Relaxed crystal structures

SrCuZnF7 (P42/mmc), relaxed in r2SCAN:
{"group": "P4_2/mmc", "cell": {"a": 5.647, "c": 7.702}, "sites": [["Sr", "2e", 0, 0, 0.25], ["Cu", "2c", 0, 0.5, 0], ["Zn", "2b", 0.5, 0.5, 0], ["F", "2f", 0.5, 0.5, 0.25], ["F", "4i", 0, 0.5, 0.2397], ["F", "8q", 0.2221, 0.248, 0]]}

SrCuZnF7 (Imma), relaxed in r2SCAN:
{"group": "Imma", "cell": {"a": 7.464, "b": 10.182, "c": 7.191}, "sites": [["Sr", "4d", 0.25, 0.25, 0.75], ["Zn", "4c", 0.25, 0.25, 0.25], ["Cu", "4b", 0, 0, 0.5], ["F", "4e", 0, 0.25, 0.14], ["F", "8h", 0, 0.4124, 0.7363], ["F", "16j", 0.185, 0.3798, 0.4461]]}

SrCuZnF7 (P21/c), relaxed in r2SCAN:
{"group": "P2_1/c", "cell": {"a": 5.335, "b": 10.423, "c": 8.797, "beta": 94.76}, "sites": [["Sr", "4e", 0.2441, 0.1694, 0.0434], ["Zn", "4e", 0.8174, 0.066, 0.3851], ["Cu", "4e", 0.3119, 0.8843, 0.2319], ["F", "4e", 0.0222, 0.9924, 0.2181], ["F", "4e", 0.3516, 0.8513, 0.4435], ["F", "4e", 0.5032, 1.0374, 0.2538], ["F", "4e", 0.1013, 0.7395, 0.2058], ["F", "4e", 0.6033, 0.7879, 0.214], ["F", "4e", 0.2923, 0.9124, 0.0194], ["F", "4e", 0.1427, 0.1034, 0.5125]]}

SrCuZnF7 (P21/c), relaxed in r2SCAN:
{"group": "P2_1/n", "cell": {"a": 5.51, "b": 9.169, "c": 10.358, "beta": 99.25}, "sites": [["Sr", "4e", 0.7226, 0.5702, 0.1809], ["Zn", "4e", 0.1929, 0.8921, 0.0738], ["Cu", "4e", 0.6561, 0.7318, 0.8937], ["F", "4e", 0.949, 0.7349, 1.0199], ["F", "4e", 0.6094, 0.9337, 0.8505], ["F", "4e", 0.4846, 0.7649, 0.0363], ["F", "4e", 0.8164, 0.7052, 0.7489], ["F", "4e", 0.3503, 0.6972, 0.7889], ["F", "4e", 0.6775, 0.5306, 0.929], ["F", "4e", 0.8989, 1.0219, 0.1051]]}

SrCuZnF7 (P21), relaxed in r2SCAN:
{"group": "P2_1", "cell": {"a": 5.362, "b": 10.486, "c": 8.718, "beta": 95.46}, "sites": [["Sr", "2a", 0.2238, 0.169, 0.7813], ["Sr", "2a", 0.721, 0.8403, 0.7124], ["Zn", "2a", 0.794, 0.0815, 0.1292], ["Cu", "2a", 0.1411, 0.9411, 0.3696], ["Cu", "2a", 0.2841, 0.8918, 0.9905], ["Zn", "2a", 0.6589, 0.1265, 0.5121], ["F", "2a", -0.009, 0.9944, 0.9731], ["F", "2a", 0.9623, 0.0057, 0.5297], ["F", "2a", 0.3105, 0.87, 0.2068], ["F", "2a", 0.628, 0.1675, 0.2905], ["F", "2a", 0.4698, 0.0447, 0.0092], ["F", "2a", 0.4438, 0.9665, 0.4902], ["F", "2a", 0.0799, 0.7443, 0.9666], ["F", "2a", 0.8932, 0.2751, 0.555], ["F", "2a", 0.5777, 0.7973, 0.9839], ["F", "2a", 0.3608, 0.2279, 0.5343], ["F", "2a", 0.2639, 0.9164, 0.7767], ["F", "2a", 0.6845, 0.0854, 0.7355], ["F", "2a", 0.1248, 0.1035, 0.2723], ["F", "2a", 0.8357, 0.9109, 0.2458]]}

SrCuZnF7 (P21/m), relaxed in r2SCAN:
{"group": "P2_1/m", "cell": {"a": 4.7, "b": 6, "c": 9.043, "beta": 98.28}, "sites": [["Sr", "2e", 0.1881, 0.75, 0.3767], ["Zn", "2a", 0, 0, 0], ["Cu", "2e", 0.5699, 0.25, 0.2624], ["F", "4f", 0.3245, 0.0205, 0.1741], ["F", "2e", 0.7846, 0.25, 0.0974], ["F", "2e", 0.3695, 0.25, 0.4265], ["F", "4f", 0.8046, 0.0318, 0.3673], ["F", "2e", 0.8726, 0.75, 0.1126]]}

SrCuZnF7 (P21/c), relaxed in r2SCAN:
{"group": "P2_1/c", "cell": {"a": 9.025, "b": 6.001, "c": 9.377, "beta": 98.25}, "sites": [["Sr", "4e", 0.1237, 0.2258, 0.1557], ["Cu", "4e", 0.2374, 0.7456, 0.4651], ["Zn", "4e", 0.4899, 0.5071, 0.2562], ["F", "4e", 0.0778, 0.6953, 0.5685], ["F", "4e", 0.1187, 0.5299, 0.865], ["F", "4e", 0.141, 0.536, 0.3347], ["F", "4e", 0.318, 0.527, 0.0935], ["F", "4e", 0.3395, 0.5141, 0.577], ["F", "4e", 0.3859, 0.2427, 0.3115], ["F", "4e", 0.3994, 0.7298, 0.8545]]}

SrCuZnF7 (P-1), relaxed in r2SCAN:
{"group": "P-1", "cell": {"a": 4.953, "b": 5.408, "c": 9.072, "alpha": 96.39, "beta": 92.33, "gamma": 90.36}, "sites": [["Sr", "2i", 0.7283, 0.7263, 0.3681], ["Zn", "2i", 0.23, 0.6829, 0.0022], ["Cu", "2i", 0.2821, 0.1908, 0.2564], ["F", "2i", 0.4427, 0.9112, 0.1479], ["F", "2i", 0.9633, 0.1262, 0.1403], ["F", "2i", 0.4384, 0.407, 0.1279], ["F", "2i", 0.9205, 0.6216, 0.1243], ["F", "2i", 0.1517, 0.4596, 0.3799], ["F", "2i", 0.5961, 0.237, 0.3811], ["F", "2i", 0.168, -0.0241, 0.3898]]}

SrCuZnF7 (Pnma), relaxed in r2SCAN:
{"group": "Pnma", "cell": {"a": 18.128, "b": 5.953, "c": 4.632}, "sites": [["Sr", "4c", 0.1877, 0.75, 0.1005], ["Zn", "4a", 0, 0, 0], ["Cu", "4c", 0.1303, 0.25, 0.4956], ["F", "8d", 0.0831, 0.0154, 0.2899], ["F", "4c", 0.0529, 0.25, 0.7751], ["F", "4c", 0.2042, 0.25, 0.2188], ["F", "8d", 0.1867, 0.0264, 0.6816], ["F", "4c", 0.0584, 0.75, 0.8445]]}

BaCuZnF7 (P21/c), relaxed in r2SCAN:
{"group": "P2_1/c", "cell": {"a": 5.347, "b": 10.759, "c": 9.027, "beta": 94.71}, "sites": [["Ba", "4e", 0.222, 0.1683, 0.0402], ["Zn", "4e", 0.8152, 0.0629, 0.3867], ["Cu", "4e", 0.3068, 0.8801, 0.2374], ["F", "4e", 0.0087, 0.9794, 0.2249], ["F", "4e", 0.3314, 0.8473, 0.4435], ["F", "4e", 0.4987, 1.029, 0.2617], ["F", "4e", 0.1102, 0.7324, 0.2085], ["F", "4e", 0.5971, 0.788, 0.2206], ["F", "4e", 0.2883, 0.9086, 0.0293], ["F", "4e", 0.1534, 0.0944, 0.4991]]}

BaCuZnF7 (P21/m), relaxed in r2SCAN:
{"group": "P2_1/m", "cell": {"a": 4.711, "b": 6.005, "c": 9.398, "beta": 97.29}, "sites": [["Ba", "2e", 0.2301, 0.75, 0.374], ["Zn", "2a", 0, 0, 0], ["Cu", "2e", 0.5619, 0.25, 0.2534], ["F", "4f", 0.3439, 0.0223, 0.1521], ["F", "2e", 0.818, 0.25, 0.111], ["F", "2e", 0.3152, 0.25, 0.3952], ["F", "4f", 0.7617, 0.0229, 0.3651], ["F", "2e", 0.8872, 0.75, 0.1134]]}

SrCuZnF7 (P21/c), relaxed in HSE06:
{"group": "P2_1/c", "cell": {"a": 5.506, "b": 10.384, "c": 8.994, "beta": 95.15}, "sites": [["Sr", "4e", 0.2881, 0.1767, 0.0482], ["Zn", "4e", 0.8294, 0.0735, 0.3882], ["Cu", "4e", 0.3132, 0.8935, 0.23], ["F", "4e", 0.0519, 1.0123, 0.2268], ["F", "4e", 0.3457, 0.8518, 0.4357], ["F", "4e", 0.5223, 0.0388, 0.2592], ["F", "4e", 0.0992, 0.7547, 0.1887], ["F", "4e", 0.5861, 0.7901, 0.2094], ["F", "4e", 0.3011, 0.927, 0.0252], ["F", "4e", 0.1385, 0.1036, 0.5233]]}

SrCuZnF7 (P21/c), relaxed in HSE06:
{"group": "P2_1/c", "cell": {"a": 9.048, "b": 6.069, "c": 9.551, "beta": 98.87}, "sites": [["Sr", "4e", 0.1242, 0.2226, 0.1612], ["Cu", "4e", 0.237, 0.7435, 0.4637], ["Zn", "4e", 0.4893, 0.5064, 0.2528], ["F", "4e", 0.0746, 0.702, 0.5593], ["F", "4e", 0.1211, 0.5413, 0.8569], ["F", "4e", 0.1433, 0.5332, 0.3364], ["F", "4e", 0.3145, 0.5291, 0.0903], ["F", "4e", 0.3352, 0.5198, 0.5808], ["F", "4e", 0.3876, 0.2437, 0.3075], ["F", "4e", 0.4002, 0.7353, 0.8571]]}

SrCuZnF7 (C2/c), relaxed in r2SCAN:
{"group": "C2/c", "cell": {"a": 13.493, "b": 6.396, "c": 12.703, "beta": 117.82}, "sites": [["Sr", "8f", 0.1247, 0.497, 0.6813], ["Cu", "4c", 0.25, 0.25, 0], ["Cu", "4e", 0, 0.0052, 0.25], ["Zn", "4a", 0, 0, 0], ["Zn", "4d", 0.25, 0.25, 0.5], ["F", "4e", 0, 0.2891, 0.25], ["F", "4e", 0, 0.722, 0.25], ["F", "8f", 0.0024, 0.2943, 0.4977], ["F", "8f", 0.0947, 0.0016, 0.1857], ["F", "8f", 0.1239, 0.0096, 0.4358], ["F", "8f", 0.1576, 0.4731, 0.9572], ["F", "8f", 0.2524, 0.2588, 0.861], ["F", "8f", 0.252, 0.2614, 0.3511]]}

SrCuZnF7 (C2/c), relaxed in r2SCAN:
{"group": "C2/c", "cell": {"a": 13.501, "b": 6.432, "c": 12.892, "beta": 120.47}, "sites": [["Sr", "8f", 0.1261, 0.4999, 0.6847], ["Cu", "4c", 0.25, 0.25, 0], ["Cu", "4e", 0, -0.0219, 0.25], ["Zn", "4a", 0, 0, 0], ["Zn", "4d", 0.25, 0.25, 0.5], ["F", "4e", 0, 0.2669, 0.25], ["F", "4e", 0, 0.6906, 0.25], ["F", "8f", 0.0062, 0.2889, 0.4932], ["F", "8f", 0.0949, -0.0231, 0.1834], ["F", "8f", 0.1261, -0.0333, 0.4213], ["F", "8f", 0.1553, 0.4846, 0.9545], ["F", "8f", 0.2617, 0.2728, 0.8636], ["F", "8f", 0.2529, 0.2594, 0.3558]]}
